CuPO2 (I-42d)

This crystal was modelled from CuBO2 (I-42d; itself a constructed crystal) by replacing B by P.

Our DFT code relaxed the cell in r2SCAN, with our DFT code's soft PAW datasets, plane waves to 500 eV, Gaussian smearing of 0.1 eV. A copy was also relaxed with the hybrid HSE06 (our DFT code) and PBEsol (our DFT code).

Computing times, on virtual CPUs of a shared AMD EPYC server
Method | k-points | One run
r2SCAN (our DFT code) | 13×13×13 | 2.3 min on 1 CPU
PBEsol (our DFT code) | 13×13×13 | 82 s on 1 CPU
MS0 (VASP) | 13×13×13 | not given
r2SCAN+D3(BJ)-ATM (our DFT code) | 13×13×13 | 55 s on 1 CPU
HISS (our DFT code) | 12×12×12 | 63 s on 16 CPUs
HSE06 (our DFT code) | 12×12×12 | 66 s on 16 CPUs
RPA@r2SCAN (VASP) | n/a | not given
One run is the wall time to compute the 8-atom cell from scratch, at fixed geometry with those k-points, plus any analysis of its bands, orbitals and charges, which differs between methods. The RPA's time for a cell covers about twenty starts of its program, on the primitive cell and several k-meshes, which count as one run.

The cell's proportions changed by 65% as it relaxed. A machine-learned potential finds that this structure, once disturbed, distorts and gains at least 689 meV per atom. The formation energy's elemental references include orthorhombic P. HSE06 tends to make a metal's bands too wide and its moments too large, so a GGA is often nearer to measurement. The density of states is a broadened average over interpolated bands, and can be 20% or more from the value at the Fermi level itself.

{"space_group": "I-42d (No. 122)", "abc_angstrom": [4.139, 4.139, 10.811], "angles": [90, 90, 90], "sites": [["P", "4b", 0, 0, 0.5], ["O", "8d", 0.25, 0.2131, 0.375], ["Cu", "4a", 0, 0, 0]]}

At 0 K, r2SCAN finds it unstable, with imaginary vibration at the zone centre (down to 664i cm⁻¹). The RPA's numerical error is about 5 meV per atom in a crystal with a clear gap and 15 in one without, or at times three times that, so it doesn't resolve smaller differences. In RPA@r2SCAN (VASP), at the r2SCAN geometry, this crystal's formation energy from the elements is −0.335 eV/atom.

Formation energy (eV/atom): r2SCAN gives −0.333, HSE06 gives −0.242, PBEsol gives −0.413
Volume per atom (Å³): r2SCAN gives 11.57, HSE06 gives 12.09, PBEsol gives 11.31
Density of states at E_F (states/eV per atom): r2SCAN gives 0.38, HSE06 gives 0.22, PBEsol gives 0.38
Highest phonon at Γ (cm⁻¹): r2SCAN gives 397, HSE06 gives 373, PBEsol gives 401

It has no band gap in r2SCAN. It has none in HISS or HSE06 either. Local-orbital LDA in the program CP2K disagrees on the formation energy, giving −0.586 eV/atom. OptB88-vdW in the program VASP disagrees on the formation energy, giving −0.557 eV/atom.